Relaxed crystal structures

Dy3BiO3 (C2/m), relaxed in r2SCAN:
{"group": "C2/m", "cell": {"a": 13.09, "b": 3.895, "c": 11.706, "beta": 118.58}, "sites": [["Dy", "4i", 0.122, 0, 0.4396], ["Dy", "4i", 0.1295, 0, 0.9031], ["Dy", "4i", 0.347, 0, 0.7955], ["Bi", "4i", 0.3804, 0, 0.3196], ["O", "4i", 0.0625, 0, 0.1937], ["O", "4i", 0.3106, 0, 0.5917], ["O", "4i", 0.3387, 0, 0.9871]]}

BaDyCuTe3 (Cmcm), relaxed in r2SCAN:
{"group": "Cmcm", "cell": {"a": 4.426, "b": 14.949, "c": 11.407}, "sites": [["Ba", "4c", 0, 0.2502, 0.25], ["Dy", "4a", 0, 0, 0], ["Cu", "4c", 0, 0.5323, 0.25], ["Te", "4c", 0, 0.9305, 0.25], ["Te", "8f", 0, 0.3644, 0.562]]}

RbDyZnTe3 (Cmcm), relaxed in r2SCAN:
{"group": "Cmcm", "cell": {"a": 4.398, "b": 16.328, "c": 11.673}, "sites": [["Rb", "4c", 0, 0.2518, 0.25], ["Dy", "4a", 0, 0, 0], ["Zn", "4c", 0, 0.5368, 0.25], ["Te", "4c", 0, 0.9361, 0.25], ["Te", "8f", 0, 0.3752, 0.5608]]}

KDyTe2 (R-3m), relaxed in r2SCAN:
{"group": "R-3m", "cell": {"a": 4.481, "c": 24.514}, "sites": [["K", "3a", 0, 0, 0], ["Dy", "3b", 0, 0, 0.5], ["Te", "6c", 0, 0, 0.2364]]}

CaDy2Te4 (P2/m), relaxed in r2SCAN:
{"group": "P2/m", "cell": {"a": 7.525, "b": 4.399, "c": 7.712, "beta": 107.9}, "sites": [["Ca", "1a", 0, 0, 0], ["Dy", "1f", 0, 0.5, 0.5], ["Dy", "1g", 0.5, 0, 0.5], ["Te", "2m", 0.245, 0, 0.7375], ["Te", "2n", 0.26, 0.5, 0.2553]]}

CaDy2Te4 (C2/m), relaxed in r2SCAN:
{"group": "C2/m", "cell": {"a": 14.948, "b": 4.397, "c": 7.593, "beta": 100.3}, "sites": [["Ca", "2a", 0, 0, 0], ["Dy", "4i", 0.249, 0, 0.7431], ["Te", "4i", 0.868, 0, 0.6278], ["Te", "4i", 0.6292, 0, 0.8778]]}
